Relaxed crystal structures

CaZnSi3O8 (P-1), relaxed in HSE06:
{"group": "P-1", "cell": {"a": 7.295, "b": 8.176, "c": 7.242, "alpha": 63.67, "beta": 79.5, "gamma": 62.14}, "sites": [["Ca", "2i", 0.0469, 0.7314, 0.8544], ["Zn", "2i", 0.3638, 0.3096, 0.2075], ["Si", "2i", 0.2167, 0.06, 0.6309], ["Si", "2i", 0.2261, 0.6941, 0.308], ["Si", "2i", 0.3381, 0.3296, 0.7505], ["O", "2i", 0.0201, 0.9084, 0.2808], ["O", "2i", 0.2028, 0.1652, 0.3849], ["O", "2i", 0.203, 0.593, 0.1754], ["O", "2i", 0.2271, 0.3718, 0.9488], ["O", "2i", 0.2514, 0.5497, 0.554], ["O", "2i", 0.292, 0.1678, 0.7231], ["O", "2i", 0.3444, 0.8171, 0.7344], ["O", "2i", 0.4129, 0.7604, 0.2326]]}
